Relaxed structures from a DFT study of a vacancy of Ga next to interstitial H in GaAs (F-43m)

They can include metastable forms, forms that only their symmetry keeps from distorting, and reference structures, such as a clean host or a free molecule. Many lattices were held, and may come from another functional. Learned potentials proposed many of the starting structures, and made any amorphous part.

A supercell with the defect (108 As, 107 Ga and 1 H atoms, charge -1, net moment 1 μB), relaxed in HSE06:
216
Lattice="0 0 -17.0037 17.0042 0 0 0 -17.0043 0" pbc="T T T"
Ga 11.362 -16.999 -16.997
Ga 2.738 -14.24 -16.98
Ga 17 -11.361 -16.997
Ga 2.83 -8.506 -17
Ga 5.675 -5.675 -17.001
Ga 11.357 -5.647 -17.002
Ga 2.859 -2.86 -16.969
Ga 8.507 -2.83 -17
Ga 14.243 -2.735 -16.974
As 1.281 -15.72 -15.652
As 15.728 -1.274 -15.658
As 7.08 -15.589 -15.589
As 12.782 -15.58 -15.595
As 4.214 -12.788 -15.597
As 9.924 -12.757 -15.587
As 15.579 -12.781 -15.596
As 1.412 -9.924 -15.589
As 7.077 -9.929 -15.589
As 12.757 -9.923 -15.587
As 4.248 -7.084 -15.586
As 9.928 -7.077 -15.589
As 15.589 -7.08 -15.589
As 1.399 -4.238 -15.566
As 7.084 -4.248 -15.586
As 12.788 -4.214 -15.597
As 4.239 -1.401 -15.567
As 9.925 -1.412 -15.589
Ga 2.775 -16.963 -14.19
Ga 0.019 -14.219 -14.209
Ga 5.653 -14.176 -14.174
Ga 11.356 -14.182 -14.184
Ga 14.182 -11.355 -14.184
Ga 2.826 -11.35 -14.174
Ga 8.504 -11.342 -14.175
Ga -0.001 -8.504 -14.173
Ga 5.665 -8.505 -14.173
Ga 11.341 -8.504 -14.174
Ga 2.827 -5.661 -14.17
Ga 8.505 -5.665 -14.173
Ga 14.175 -5.653 -14.173
Ga 5.662 -2.827 -14.169
Ga 11.35 -2.827 -14.173
Ga 16.955 -2.775 -14.192
Ga 8.505 0.001 -14.173
Ga 14.22 -0.027 -14.212
As 4.243 -15.591 -12.755
As 9.924 -15.585 -12.758
As 15.58 -15.583 -12.753
As 1.408 -12.769 -12.765
As 7.081 -12.756 -12.759
As 12.754 -12.754 -12.755
As 4.248 -9.925 -12.758
As 9.919 -9.919 -12.756
As 15.585 -9.923 -12.758
As 1.416 -7.086 -12.753
As 7.086 -7.086 -12.756
As 12.756 -7.082 -12.758
As 4.249 -4.249 -12.751
As 9.925 -4.248 -12.758
As 15.59 -4.245 -12.754
As 7.086 -1.416 -12.753
As 12.768 -1.408 -12.764
As 1.417 -1.42 -12.749
Ga 17.002 -17.001 -11.346
Ga 2.83 -14.171 -11.341
Ga 8.502 -14.173 -11.342
Ga 14.173 -14.173 -11.337
Ga 5.667 -11.34 -11.34
Ga 11.339 -11.339 -11.341
Ga 17.002 -11.348 -11.346
Ga 2.832 -8.507 -11.34
Ga 8.503 -8.503 -11.339
Ga 14.173 -8.502 -11.342
Ga -0.001 -5.664 -11.339
Ga 5.668 -5.668 -11.34
Ga 11.339 -5.667 -11.339
Ga 2.829 -2.829 -11.335
Ga 8.507 -2.832 -11.34
Ga 14.17 -2.831 -11.341
Ga 5.663 0 -11.339
Ga 11.348 0.002 -11.346
As 1.415 -15.587 -9.919
As 7.084 -15.587 -9.921
As 12.752 -15.585 -9.917
As 4.249 -12.753 -9.92
As 9.917 -12.753 -9.922
As 15.585 -12.752 -9.917
As 1.415 -9.926 -9.926
As 7.084 -9.92 -9.921
As 12.753 -9.917 -9.922
As 4.251 -7.088 -9.922
As 9.92 -7.084 -9.921
As 15.587 -7.085 -9.92
As 1.418 -4.253 -9.917
As 7.088 -4.252 -9.922
As 12.753 -4.249 -9.919
As 4.253 -1.418 -9.917
As 9.926 -1.415 -9.925
As 15.586 -1.415 -9.919
Ga 2.834 -17.002 -8.503
Ga 8.51 -17.001 -8.507
Ga 14.172 -17.001 -8.499
Ga 5.665 -14.172 -8.502
Ga 11.333 -14.169 -8.501
Ga 17.001 -14.172 -8.499
Ga 2.831 -11.338 -8.502
Ga 8.501 -11.338 -8.502
Ga 14.169 -11.333 -8.501
Ga 5.667 -8.504 -8.502
Ga 11.338 -8.501 -8.502
Ga 17.001 -8.509 -8.507
Ga 2.834 -5.672 -8.504
Ga 8.504 -5.667 -8.502
Ga 14.172 -5.665 -8.502
Ga 5.673 -2.834 -8.504
Ga 11.338 -2.831 -8.502
Ga 17.002 -2.833 -8.504
As 4.248 -15.585 -7.082
As 9.919 -15.587 -7.081
As 15.586 -15.586 -7.079
As 1.415 -12.752 -7.084
As 7.083 -12.754 -7.084
As 12.75 -12.75 -7.087
As 4.25 -9.921 -7.084
As 9.918 -9.918 -7.086
As 15.587 -9.918 -7.081
As 1.418 -7.096 -7.09
As 7.086 -7.086 -7.086
As 12.754 -7.083 -7.084
As 4.255 -4.255 -7.089
As 9.921 -4.25 -7.083
As 15.585 -4.247 -7.081
As 1.416 -1.416 -7.088
As 7.097 -1.418 -7.09
As 12.752 -1.414 -7.084
Ga 5.68 -17.003 -5.678
Ga 11.344 -16.997 -5.658
Ga 2.82 -14.175 -5.659
Ga 8.501 -14.17 -5.663
Ga 14.164 -14.164 -5.661
Ga 5.664 -11.341 -5.664
Ga 11.336 -11.335 -5.665
Ga 16.997 -11.343 -5.659
Ga 2.831 -8.509 -5.662
Ga 8.503 -8.502 -5.666
Ga 14.17 -8.5 -5.663
Ga 5.67 -5.67 -5.666
Ga 11.341 -5.663 -5.664
Ga 17.002 -5.679 -5.678
Ga 2.836 -2.836 -5.679
Ga 8.509 -2.83 -5.662
Ga 14.175 -2.819 -5.658
Ga 0.004 -0.003 -5.659
As 1.42 -4.265 -4.27
As 4.266 -1.421 -4.27
As 1.389 -15.567 -4.239
As 7.082 -15.587 -4.246
As 12.761 -15.588 -4.245
As 4.244 -12.755 -4.247
As 9.918 -12.752 -4.249
As 15.588 -12.759 -4.247
As 1.414 -9.925 -4.245
As 7.084 -9.921 -4.25
As 12.753 -9.917 -4.248
As 4.252 -7.088 -4.249
As 9.921 -7.083 -4.25
As 15.587 -7.082 -4.245
As 7.088 -4.251 -4.249
As 12.756 -4.244 -4.247
As 9.926 -1.414 -4.244
As 15.567 -1.388 -4.238
Ga 2.859 -16.977 -2.881
Ga 16.977 -2.859 -2.879
Ga 8.508 -17 -2.827
Ga 14.236 -16.899 -2.763
Ga 5.657 -14.173 -2.825
Ga 11.348 -14.166 -2.834
Ga 16.898 -14.234 -2.765
Ga 2.816 -11.357 -2.819
Ga 8.502 -11.338 -2.831
Ga 14.166 -11.347 -2.834
Ga 5.666 -8.508 -2.83
Ga 11.338 -8.501 -2.831
Ga 17 -8.508 -2.828
Ga 2.833 -5.671 -2.831
Ga 8.509 -5.665 -2.83
Ga 14.174 -5.657 -2.824
Ga 5.671 -2.832 -2.831
Ga 11.358 -2.815 -2.818
As 1.52 -1.519 -1.525
As 4.234 -15.585 -1.406
As 9.929 -15.587 -1.414
As 1.389 -12.781 -1.425
As 7.083 -12.756 -1.414
As 12.768 -12.768 -1.409
As 4.242 -9.927 -1.416
As 9.925 -9.925 -1.414
As 15.587 -9.928 -1.414
As 1.415 -7.086 -1.415
As 7.09 -7.09 -1.416
As 12.757 -7.083 -1.414
As 4.26 -4.26 -1.414
As 9.928 -4.242 -1.415
As 15.584 -4.233 -1.404
As 7.086 -1.415 -1.415
As 12.783 -1.39 -1.423
As 15.75 -15.747 -1.25
H 0.63 -0.628 -0.687
Ga 14.243 -14.243 -0.082
Ga 8.506 -14.176 0
Ga 5.647 -11.357 0.001
Ga 11.35 -11.35 -0.005
Ga 8.508 -8.508 -0.001
Ga 14.176 -8.505 0.001
Ga 0.006 -5.656 0.001
Ga 5.656 -0.005 0
